Relaxed crystal structures

CuMn4GaSe8 (F-43m), relaxed in r2SCAN:
{"group": "F-43m", "cell": {"a": 10.613}, "sites": [["Cu", "4a", 0, 0, 0], ["Mn", "16e", 0.6293, 0.6293, 0.6293], ["Ga", "4c", 0.25, 0.25, 0.25], ["Se", "16e", 0.3826, 0.3826, 0.3826], ["Se", "16e", 0.8701, 0.8701, 0.8701]]}

Mn2CuGa (Fm-3m), relaxed in r2SCAN:
{"group": "Fm-3m", "cell": {"a": 6.029}, "sites": [["Cu", "4a", 0, 0, 0], ["Ga", "4b", 0.5, 0.5, 0.5], ["Mn", "8c", 0.25, 0.25, 0.25]]}

Mn8Cu3Ga5 (P4/mmm), relaxed in r2SCAN:
{"group": "P4/mmm", "cell": {"a": 5.553, "c": 7.142}, "sites": [["Mn", "8r", 0.248, 0.248, 0.252], ["Cu", "1a", 0, 0, 0], ["Cu", "2e", 0, 0.5, 0.5], ["Ga", "1b", 0, 0, 0.5], ["Ga", "1c", 0.5, 0.5, 0], ["Ga", "1d", 0.5, 0.5, 0.5], ["Ga", "2f", 0, 0.5, 0]]}

Mn2CuGa (I4/mmm), relaxed in r2SCAN:
{"group": "I4/mmm", "cell": {"a": 4.037, "c": 6.707}, "sites": [["Cu", "2a", 0, 0, 0], ["Ga", "2b", 0, 0, 0.5], ["Mn", "4d", 0, 0.5, 0.25]]}

Mn2Cu3Ga (R-3m), relaxed in r2SCAN:
{"group": "R-3m", "cell": {"a": 4.847, "c": 11.747}, "sites": [["Mn", "6c", 0, 0, 0.3763], ["Ga", "3a", 0, 0, 0], ["Cu", "9d", 0.5, 0, 0.5]]}

Mn9Cu3Ga4 (P4/mmm), relaxed in r2SCAN:
{"group": "P4/mmm", "cell": {"a": 6.206, "c": 5.824}, "sites": [["Mn", "1a", 0, 0, 0], ["Mn", "8r", 0.2518, 0.2518, 0.2541], ["Cu", "1c", 0.5, 0.5, 0], ["Cu", "2e", 0, 0.5, 0.5], ["Ga", "1b", 0, 0, 0.5], ["Ga", "1d", 0.5, 0.5, 0.5], ["Ga", "2f", 0, 0.5, 0]]}

Mn7Cu2Ga3 (Immm), relaxed in r2SCAN:
{"group": "Immm", "cell": {"a": 4.334, "b": 12.991, "c": 6.052}, "sites": [["Mn", "2a", 0, 0, 0], ["Cu", "4g", 0, 0.334, 0], ["Ga", "2c", 0.5, 0.5, 0], ["Ga", "4h", 0, 0.3379, 0.5], ["Mn", "4j", 0.5, 0, 0.2565], ["Mn", "8l", 0, 0.1701, 0.2533]]}

Mn3CuGa2 (P-3m1), relaxed in r2SCAN:
{"group": "P-3m1", "cell": {"a": 4.271, "c": 5.303}, "sites": [["Cu", "1a", 0, 0, 0], ["Mn", "1b", 0, 0, 0.5], ["Ga", "2d", "1/3", "2/3", 0.3205], ["Mn", "2d", "1/3", "2/3", 0.8307]]}

Mn2CuGa (P4/mmm), relaxed in r2SCAN:
{"group": "P4/mmm", "cell": {"a": 3.935, "c": 3.538}, "sites": [["Cu", "1a", 0, 0, 0], ["Ga", "1c", 0.5, 0.5, 0], ["Mn", "2e", 0, 0.5, 0.5]]}

Mn2CuGa (P4/mmm), relaxed in r2SCAN:
{"group": "P4/mmm", "cell": {"a": 2.716, "c": 7.473}, "sites": [["Cu", "1a", 0, 0, 0], ["Ga", "1b", 0, 0, 0.5], ["Mn", "2h", 0.5, 0.5, 0.2387]]}
